CrMo2AlC2 (P63/mmc)

This crystal was modelled from TaMo2AlC2 (P63/mmc; itself a constructed crystal) by replacing Ta by Cr.

We optimised the atoms and lattice with plane-wave r2SCAN in VASP, keeping the symmetry. For comparison we relaxed it with PBEsol (Quantum ESPRESSO) and the machine-learned potential SevenNet-0.

Computing times, on virtual CPUs of a shared Intel Xeon server
Method | k-points | One run
r2SCAN (VASP) | 13×13×2 | not given
PBEsol (Quantum ESPRESSO) | 13×13×2 | 3.3 min on 12 CPUs
SevenNet-0 | n/a | under 1 s on 1 CPU
One run is the wall time to compute the 12-atom cell from scratch, at fixed geometry with those k-points, plus any analysis of its bands, orbitals and charges, which differs between methods.

r2SCAN tends to overstate a metal's moments. The formation energy's elemental references include diamond-cubic C. The density of states is a broadened average over interpolated bands, and can be 20% or more from the value at the Fermi level itself. The spins were started parallel, and another order may lie lower.

{"space_group": "P63/mmc (No. 194)", "abc_angstrom": [2.985, 2.985, 18.371], "angles": [90, 90, 120], "sites": [["C", "4f", 0.6667, 0.3333, 0.0656], ["Al", "2b", 0, 0, 0.25], ["Mo", "4f", 0.3333, 0.6667, 0.1311], ["Cr", "2a", 0, 0, 0]]}

Property | r2SCAN | PBEsol | SevenNet-0
Formation energy (eV/atom) | −0.123 | −0.112 | −0.148
Spin moment per atom (μB) | 0.26 | 0.23 | n/a
Volume per atom (Å³) | 11.82 | 11.46 | 11.86
Bulk modulus (GPa) | n/a | n/a | 143
Density of states within 0.4 eV of E_F (states/eV per atom) | 0.56 | 0.73 | n/a

It has no band gap in r2SCAN, and the states at the Fermi level are mainly Mo d and Cr d.

At 0 K, SevenNet-0 finds it unstable, with imaginary vibration in a supercell of 48 atoms (down to 80i cm⁻¹).